Relaxed structures: P4/mbm Mo3B2(100) on F-43m BeTe(110)

6 cells of Mo3B2(100) on 5 of BeTe(110), with [01-1] along [1-1-2]; the film is strained by +2.1% and −2.7% in the plane and +0.3% along its normal. The learned potential PET-MAD placed the film on the substrate, for up to three pairs of terminations. DFT then relaxed up to 6 Å on each side of the interface, with the rest of the substrate held and the rest of the film rigid, and the same atoms of each slab alone.

The strained slab of P4/mbm Mo3B2(100) alone (48 B and 72 Mo atoms), relaxed in r2SCAN+rVV10:
120
Lattice="3.9915 5.6448 0 -11.9745 11.2897 0 0 0 25.6" pbc="T T F"
B 0.803 1.561 7.236
B -0.527 4.383 7.236
B -1.858 7.205 7.236
B -9.841 10.028 7.236
B -3.188 10.028 7.236
B -4.519 12.85 7.236
Mo -1.268 2.242 7.588
Mo -2.598 5.064 7.588
Mo -3.929 7.887 7.588
Mo -5.259 10.709 7.588
Mo -6.59 13.532 7.589
Mo -7.92 16.354 7.588
Mo 1.335 3.597 8.29
Mo -6.648 6.419 8.29
Mo 0.004 6.419 8.29
Mo -7.979 9.242 8.29
Mo -1.326 9.242 8.29
Mo -9.309 12.064 8.29
B -3.147 2.973 8.647
B -4.477 5.795 8.647
B 2.175 5.795 8.647
B -5.808 8.617 8.647
B -7.138 11.44 8.647
B -8.469 14.262 8.647
Mo 0.248 1.253 9.409
Mo -1.083 4.076 9.409
Mo -2.413 6.898 9.409
Mo -3.744 9.721 9.409
Mo -5.074 12.543 9.409
Mo -6.405 15.366 9.409
B 0.994 5.179 9.994
B -6.989 8.001 9.994
B -0.337 8.001 9.994
B -8.32 10.823 9.994
B -1.667 10.823 9.994
B -9.65 13.646 9.994
Mo -3.493 4.551 10.468
Mo 3.16 4.551 10.468
Mo -4.823 7.373 10.468
Mo 1.829 7.373 10.468
Mo -6.154 10.195 10.468
Mo -7.484 13.018 10.468
Mo 0.545 3.169 11.356
Mo -0.786 5.992 11.356
Mo -8.769 8.814 11.356
Mo -2.116 8.814 11.356
Mo -10.099 11.636 11.356
Mo -3.447 11.636 11.356
B -0.342 0.945 11.712
B -1.673 3.767 11.712
B -3.003 6.59 11.712
B -4.334 9.412 11.712
B -5.664 12.234 11.712
B -6.995 15.057 11.712
Mo -5.064 5.488 12.403
Mo 1.589 5.488 12.403
Mo -6.395 8.31 12.403
Mo 0.258 8.31 12.403
Mo -7.725 11.133 12.403
Mo -9.056 13.955 12.403
B 0.859 1.57 13.079
B -0.471 4.392 13.079
B -1.802 7.215 13.079
B -9.785 10.037 13.079
B -3.132 10.037 13.079
B -4.463 12.859 13.079
Mo -1.33 2.189 13.434
Mo -2.661 5.011 13.434
Mo -3.991 7.833 13.434
Mo -5.322 10.656 13.434
Mo -6.652 13.478 13.434
Mo -7.983 16.301 13.434
Mo 1.337 3.601 14.366
Mo -6.646 6.423 14.366
Mo 0.007 6.423 14.366
Mo -7.976 9.245 14.366
Mo -1.324 9.245 14.366
Mo -9.307 12.068 14.366
B -3.136 2.978 14.71
B -4.467 5.801 14.71
B 2.186 5.801 14.71
B -5.797 8.623 14.71
B -7.128 11.445 14.71
B -8.458 14.268 14.71
Mo 0.251 1.253 15.403
Mo -1.08 4.075 15.403
Mo -2.411 6.898 15.403
Mo -3.741 9.72 15.403
Mo -5.072 12.542 15.403
Mo -6.402 15.365 15.403
B 0.934 5.141 16.129
B -7.049 7.964 16.129
B -0.397 7.964 16.129
B -8.38 10.786 16.129
B -1.727 10.786 16.129
B -9.71 13.609 16.129
Mo -3.519 4.529 16.469
Mo 3.134 4.529 16.469
Mo -4.849 7.351 16.469
Mo 1.803 7.351 16.469
Mo -6.18 10.174 16.469
Mo -7.51 12.996 16.469
Mo 0.476 3.134 17.312
Mo -0.855 5.957 17.312
Mo -8.838 8.779 17.312
Mo -2.185 8.779 17.312
Mo -10.168 11.602 17.312
Mo -3.516 11.602 17.312
B -0.392 0.885 17.651
B -1.723 3.707 17.651
B -3.053 6.529 17.651
B -4.384 9.352 17.651
B -5.714 12.174 17.651
B -7.045 14.997 17.651
Mo -4.952 5.532 18.329
Mo 1.7 5.532 18.329
Mo -6.283 8.355 18.329
Mo 0.37 8.355 18.329
Mo -7.613 11.177 18.329
Mo -8.944 14 18.329
